Relaxed point defects in AgAlHg2Te4 (I-42m)

Each is one defect in a periodic cell, named by the atoms that it adds and removes. Nearby atoms may have rearranged, and its site needn't be the most stable one. Unless it was free, the lattice is the bulk crystal's, which may come from another functional.

One interstitial H atom (Ag6Al6HHg12Te24, charge +1), loosely relaxed in r2SCAN:
49
Lattice="3.2349 -9.7048 -6.3149 3.2349 9.7048 -6.3149 9.7048 -3.2349 6.3149" pbc="T T T"
Hg 6.398 -3.272 -9.603
Hg 6.28 3.376 -9.301
Hg 10.021 -0.536 -9.001
Te 4.865 -4.881 -7.829
Te 4.853 1.514 -7.769
Te 7.867 -1.667 -7.719
Al 6.493 -6.37 -6.419
Ag 9.688 -3.262 -6.282
Al 6.428 0.02 -6.276
Al 12.929 -0.006 -6.271
Ag 9.64 3.204 -6.305
Al 6.418 6.454 -6.305
Te 4.687 -7.779 -5.01
Te 14.445 -4.893 -4.884
Te 4.899 4.876 -4.858
Te 7.993 -4.927 -4.822
Te 4.869 -1.546 -4.846
Te 11.352 -1.55 -4.838
Te 7.992 1.538 -4.819
H 5.774 -8.665 -4.054
Hg 9.703 -6.502 -3.18
Hg 12.88 -3.266 -3.171
Hg 6.445 -3.202 -3.176
Hg 3.173 -0.003 -3.176
Hg 9.716 6.409 -3.182
Hg 9.682 -0.015 -3.129
Hg 6.457 3.227 -3.131
Hg 12.886 3.252 -3.124
Te 11.193 -11.243 -1.49
Te 11.202 -4.796 -1.475
Te 1.662 -1.684 -1.458
Te 8.104 -1.678 -1.455
Te 4.737 1.68 -1.487
Te 11.228 1.679 -1.459
Te 8.126 4.8 -1.472
Te 8.147 -8.153 -1.429
Te 4.781 -4.756 -1.447
Ag 12.913 -6.445 -0.013
Al 9.657 -3.242 -0.013
Ag 6.446 0.044 -0.004
Ag 12.889 -0.023 0.009
Al 9.672 3.237 -0.023
Te 8.127 -4.822 1.44
Te 4.793 -1.702 1.441
Te 11.22 -8.109 1.47
Te 11.202 -1.694 1.461
Te 8.14 1.683 1.452
Hg 9.665 -0.019 3.148
Ag 9.65 -3.242 6.256

One interstitial H atom (Ag6Al6HHg12Te24, charge -1), loosely relaxed in r2SCAN:
49
Lattice="3.2349 -9.7048 -6.3149 3.2349 9.7048 -6.3149 9.7048 -3.2349 6.3149" pbc="T T T"
Ag 6.483 0.032 -12.507
Hg 6.541 -3.17 -9.456
Hg 6.496 3.335 -9.332
Te 4.913 -4.799 -7.777
Te 8.084 -1.54 -7.719
Te 4.923 1.577 -7.733
Al 5.815 -7.133 -6.923
Al 6.485 0.004 -6.299
Ag 3.207 3.248 -6.262
Ag 9.644 -3.344 -6.17
Te 7.86 -5.102 -5.03
Te 4.997 -1.602 -4.85
Te 14.477 -4.925 -4.825
Te 11.396 -1.553 -4.846
Te 8.046 1.572 -4.841
Te 4.943 4.946 -4.839
Te 4.876 -8.052 -4.626
Hg 9.628 -6.252 -3.283
Hg 6.728 -3.339 -3.275
Hg 3.411 0.014 -3.186
Hg 9.745 0.021 -3.152
Hg 12.962 -3.207 -3.129
Hg 6.535 3.306 -3.147
Hg 6.578 -9.669 -3.031
Te 11.251 -4.761 -1.466
Te 8.192 -1.684 -1.478
H 1.664 1.648 -1.533
Te 4.914 1.677 -1.471
Te 11.287 1.722 -1.465
Te 11.313 -11.181 -1.425
Te 8.253 -8.068 -1.435
Te 4.863 -4.682 -1.438
Te 1.748 -1.602 -1.431
Te 8.202 4.85 -1.448
Al 9.719 -9.682 0.027
Ag 6.506 -6.429 0.029
Ag 12.89 -6.422 0.049
Al 3.262 -3.195 0.017
Al 9.748 -3.193 0.023
Ag 6.517 -0.056 0.023
Al 9.701 3.233 0.002
Te 11.269 -8.146 1.529
Te 8.2 -4.747 1.503
Te 4.803 -1.661 1.522
Te 11.263 -1.671 1.536
Te 8.11 1.734 1.451
Hg 9.79 -6.395 3.219
Hg 6.557 -3.161 3.204
Hg 9.718 0.163 3.153

One interstitial H atom (Ag12Al12HHg24Te48, atomic moments summing to 0.6 μB), relaxed in r2SCAN:
97
Lattice="-9.7048 -9.7048 -6.3149 9.7048 -9.7048 -6.3149 6.4699 -6.4699 12.6299" pbc="T T T"
Hg -0.105 -16.046 -9.338
Te 1.589 -14.477 -7.741
Ag 3.254 -16.198 -6.268
Al 6.469 -12.958 -6.303
Al 0.002 -12.938 -6.293
Ag -3.242 -9.695 -6.305
Ag 3.228 -9.715 -6.303
Te -4.881 -11.439 -4.859
Te 4.921 -8.031 -4.852
Te 4.931 -20.953 -4.841
Te 1.548 -17.884 -4.834
Te -1.523 -14.518 -4.841
Te 4.926 -14.496 -4.821
Te 1.547 -11.391 -4.828
Te 8.019 -11.407 -4.838
Te -1.544 -8.033 -4.833
H -7.227 -8.684 -4.055
Hg 3.238 -19.432 -3.151
Hg -3.208 -12.964 -3.164
Hg 9.681 -12.993 -3.165
Hg 6.455 -9.717 -3.166
Hg 3.241 -6.484 -3.155
Hg 0.012 -16.197 -3.14
Hg 6.465 -16.214 -3.142
Hg 3.239 -12.941 -3.147
Hg -0.012 -9.718 -3.128
Hg -3.231 -6.521 -3.133
Hg -6.432 -9.953 -2.937
Te 4.769 -17.74 -1.457
Te 8.134 -14.655 -1.454
Te -4.763 -14.634 -1.461
Te 1.687 -14.628 -1.46
Te -1.685 -11.27 -1.452
Te 4.794 -11.259 -1.458
Te 1.691 -8.166 -1.465
Te 8.15 -8.194 -1.454
Te -1.692 -4.786 -1.473
Te 4.791 -4.816 -1.463
Te -4.748 -8.158 -1.405
Te 11.167 -11.411 -1.325
Ag 6.458 -19.419 0.009
Al 3.235 -16.174 0.01
Al 9.696 -16.191 0.01
Ag 6.469 -12.952 0.012
Ag 0.011 -12.941 0.007
Al -3.201 -9.694 0.031
Al 3.248 -9.704 0.008
Al 9.688 -9.738 0.05
Ag 6.482 -6.483 0.016
Ag 0.022 -6.447 -0.028
Al 3.263 -3.264 0.015
Te 7.832 -23.875 1.163
Te 4.739 -21.063 1.47
Te 1.672 -17.712 1.474
Te 8.143 -17.738 1.478
Te 11.229 -14.655 1.496
Te -1.684 -14.618 1.474
Te 4.791 -14.637 1.483
Te 1.712 -11.264 1.469
Te 8.121 -11.265 1.509
Te -1.657 -8.113 1.453
Te 4.784 -8.149 1.483
Te 1.696 -4.799 1.478
Hg 9.713 -19.403 3.148
Hg 12.912 -16.228 3.146
Hg 0.059 -9.633 3.1
Hg 3.198 -19.388 3.181
Hg -0.006 -16.166 3.158
Hg 6.475 -16.189 3.175
Hg 3.249 -12.953 3.168
Hg -3.237 -12.942 3.156
Hg 9.703 -12.946 3.177
Hg 6.445 -9.705 3.187
Hg 3.236 -6.47 3.182
Te 14.449 -14.484 4.805
Te -1.552 -11.295 4.754
Te -1.517 -17.878 4.855
Te 4.915 -17.865 4.862
Te 11.379 -17.877 4.874
Te 1.531 -14.479 4.859
Te 8.016 -14.498 4.863
Te 4.907 -11.397 4.874
Te 11.375 -11.386 4.86
Te 1.574 -8.018 4.878
Te 8.017 -8.027 4.864
Al -0.002 -12.815 6.211
Al 6.469 -12.945 6.331
Al 12.929 -12.942 6.314
Ag 9.697 -9.707 6.337
Al 6.476 -6.475 6.332
Ag 3.234 -9.721 6.354
Ag 3.279 -3.311 6.38
Te 1.549 -11.413 7.808
Te 8.021 -11.4 7.796
Te 4.935 -8.035 7.794
Hg 6.479 -9.717 9.494
Ag 6.4 -6.551 12.539
